Relaxed point defects in SiO2 (Cm)

Each is one defect in a periodic cell, named by the atoms that it adds and removes. Nearby atoms may have rearranged, and its site needn't be the most stable one. Unless it was free, the lattice is the bulk crystal's, which may come from another functional.

V in place of one Si atom (O48Si23V, charge +1), loosely relaxed in HSE06:
72
Lattice="-10.4366 0 0.0175 -2.833 7.5412 -8.5922 -2.833 -7.5412 -8.5922" pbc="T T T"
O -9.203 -0.008 -17.126
Si -5.546 -1.63 -14.012
V -5.486 1.557 -13.99
Si -8.654 -1.551 -13.858
Si -8.739 1.527 -13.863
O -5.026 -0.058 -13.8
O -9.093 -0.011 -13.629
O -7.07 -1.672 -13.526
O -7.101 1.699 -13.526
O -4.591 -2.538 -13.141
O -4.483 2.544 -13.073
O -9.485 -2.466 -12.864
O -9.52 2.463 -12.856
Si -9.69 -3.857 -12.073
Si -9.701 3.864 -12.061
Si -4.473 -3.727 -12.049
Si -4.443 3.798 -11.976
O -5.833 -3.812 -11.222
O -11.052 -3.718 -11.249
O -11.049 3.745 -11.218
O -5.844 3.791 -11.236
O -8.448 -4.137 -11.105
O -13.669 -3.372 -11.086
O -8.437 4.12 -11.116
O -13.661 3.447 -11.009
Si -7.114 -3.868 -10.266
Si -12.312 -3.644 -10.28
Si -7.117 3.857 -10.253
Si -12.283 3.679 -10.213
O -12.426 -5.081 -9.532
O -7.209 -2.471 -9.475
O -7.207 2.454 -9.479
O -12.379 5.091 -9.443
O -6.955 -5.083 -9.218
O -12.139 -2.478 -9.192
O -12.128 2.462 -9.186
O -6.935 5.072 -9.221
O -4.443 -5.781 -8.836
O -9.643 -1.753 -8.787
O -9.638 1.735 -8.798
O -4.424 5.786 -8.848
O -7.66 -0.009 -8.746
Si -2.873 -6.003 -8.615
Si -8.068 -1.546 -8.489
O -11.592 -0.007 -8.484
Si -8.066 1.527 -8.488
Si -2.859 5.991 -8.52
Si -5.981 -6.002 -8.365
Si -5.956 5.987 -8.356
Si -11.173 -1.553 -8.311
Si -11.164 1.537 -8.304
O -2.554 -5.569 -7.033
O -7.762 -1.945 -6.957
O -7.763 1.931 -6.958
O -2.578 5.601 -6.979
O -6.08 -5.587 -6.8
O -11.322 -1.99 -6.759
O -11.302 1.979 -6.759
O -6.069 5.583 -6.8
Si -7.901 -1.535 -5.406
Si -7.899 1.532 -5.402
Si -11.003 -1.526 -5.249
O -7.459 -0.003 -5.195
Si -11.003 1.542 -5.236
O -11.429 0.004 -5.034
O -9.436 -1.731 -4.933
O -9.431 1.723 -4.924
O -6.953 -2.48 -4.528
O -6.949 2.474 -4.529
O -1.425 -2.409 -4.23
O -1.417 2.425 -4.225
O -10.063 0 -0.13

V in place of one Si atom (O48Si23V, atomic moments summing to 0.9 μB), loosely relaxed in HSE06:
72
Lattice="-10.4366 0 0.0175 -2.833 7.5412 -8.5922 -2.833 -7.5412 -8.5922" pbc="T T T"
Si -8.677 -1.557 -13.97
Si -5.584 -1.581 -14.04
Si -8.734 1.515 -13.952
V -5.486 1.587 -14.035
O -9.143 -0.03 -13.75
O -5.073 -0.09 -13.688
O -7.122 -1.734 -13.566
O -7.176 1.731 -13.559
O -4.654 -2.633 -13.279
O -14.746 2.58 -13.174
O -9.576 -2.484 -13.033
O -9.636 2.426 -12.989
Si -9.717 -3.786 -12.101
Si -4.472 -3.668 -12.064
Si -9.716 3.753 -12.076
Si -4.389 3.693 -12.013
O -11.063 -3.61 -11.258
O -5.812 3.614 -11.287
O -5.816 -3.738 -11.202
O -11.036 3.653 -11.179
O -8.416 3.911 -11.157
O -8.448 -3.955 -11.145
O -13.671 -3.195 -11.133
O -13.655 3.386 -10.953
Si -7.115 -3.825 -10.274
Si -12.345 -3.575 -10.303
Si -7.072 3.743 -10.306
Si -12.28 3.653 -10.177
O -12.514 -5.043 -9.654
O -7.195 -2.481 -9.392
O -7.169 2.405 -9.414
O -12.357 5.091 -9.447
O -7.014 -5.115 -9.313
O -6.904 5.027 -9.347
O -12.14 -2.463 -9.156
O -12.112 2.468 -9.105
O -4.498 -5.809 -8.97
O -4.419 5.809 -8.979
Si -2.918 -5.961 -8.665
O -7.709 -0.032 -8.669
O -9.621 1.78 -8.659
O -9.645 -1.825 -8.637
Si -2.865 6.047 -8.59
Si -6.017 -6.027 -8.456
Si -5.951 5.974 -8.477
Si -8.065 -1.578 -8.4
O -11.541 -0.007 -8.409
Si -8.046 1.52 -8.409
Si -11.189 -1.572 -8.224
Si -11.158 1.549 -8.211
O -2.641 -5.485 -7.144
O -2.655 5.703 -7.033
O -6.135 -5.612 -6.9
O -7.691 -1.965 -6.882
O -7.682 1.911 -6.888
O -6.045 5.563 -6.921
O -11.41 -1.993 -6.676
O -11.354 1.979 -6.666
Si -7.89 -1.555 -5.337
Si -7.876 1.507 -5.339
Si -11.03 -1.539 -5.17
Si -11.005 1.533 -5.154
O -7.441 -0.026 -5.12
O -9.444 -1.729 -4.936
O -11.439 -0.001 -4.949
O -9.42 1.694 -4.916
O -6.97 -2.491 -4.428
O -6.956 2.44 -4.429
O -1.394 -2.398 -4.099
O -1.355 2.418 -4.098
O -10.07 0.044 -0.258
O -3.588 -0.035 -0.052

V in place of one Si atom (O48Si23V, charge -1, atomic moments summing to 1.9 μB), loosely relaxed in HSE06:
72
Lattice="-10.4366 0 0.0175 -2.833 7.5412 -8.5922 -2.833 -7.5412 -8.5922" pbc="T T T"
Si -5.564 -1.566 -14.042
Si -8.657 -1.524 -13.961
V -5.42 1.6 -14.028
Si -8.7 1.535 -13.921
O -9.167 -0.016 -13.751
O -4.929 -0.161 -13.724
O -7.112 -1.702 -13.545
O -7.204 1.76 -13.475
O -4.713 -2.727 -13.322
O -14.634 2.629 -13.098
O -9.555 -2.474 -13.031
O -9.696 2.431 -13.003
Si -9.714 -3.778 -12.115
Si -4.483 -3.687 -12.071
Si -9.735 3.742 -12.078
Si -4.37 3.713 -11.987
O -11.065 -3.596 -11.28
O -5.815 3.669 -11.275
O -8.452 -3.99 -11.153
O -5.811 -3.777 -11.178
O -13.677 -3.158 -11.168
O -11.055 3.675 -11.172
O -8.439 3.914 -11.148
O -13.693 3.481 -10.835
Si -7.124 -3.859 -10.269
Si -12.361 -3.583 -10.334
Si -7.08 3.752 -10.315
Si -12.278 3.689 -10.143
O -12.56 -5.066 -9.756
O -7.221 -2.504 -9.402
O -7.18 2.398 -9.435
O -12.304 5.119 -9.398
O -7.043 -5.134 -9.292
O -6.927 5.013 -9.316
O -12.137 -2.483 -9.169
O -12.094 2.472 -9.1
O -4.521 -5.81 -9.012
O -4.427 5.792 -9.004
Si -2.929 -5.943 -8.675
O -7.696 -0.049 -8.69
O -9.621 1.739 -8.659
O -9.655 -1.821 -8.61
Si -2.878 6.055 -8.583
Si -5.948 5.966 -8.472
Si -6.013 -6.035 -8.44
Si -8.068 -1.589 -8.403
O -11.563 -0.02 -8.399
Si -8.04 1.503 -8.431
Si -11.209 -1.591 -8.215
Si -11.162 1.537 -8.209
O -2.603 -5.435 -7.222
O -2.722 5.665 -7.039
O -6.129 -5.622 -6.891
O -7.666 -1.961 -6.889
O -7.671 1.892 -6.909
O -6.026 5.568 -6.911
O -11.44 -2.006 -6.668
O -11.349 1.983 -6.666
Si -7.869 1.504 -5.356
Si -7.886 -1.558 -5.343
Si -11.042 -1.549 -5.164
Si -11 1.528 -5.156
O -7.429 -0.026 -5.124
O -9.445 -1.717 -4.972
O -11.44 -0.001 -4.98
O -9.412 1.686 -4.935
O -6.958 2.451 -4.455
O -6.977 -2.485 -4.42
O -11.768 2.387 -4.052
O -1.38 -2.342 -4.04
O -10.105 0.045 -0.286
O -3.591 -0.045 -0.052
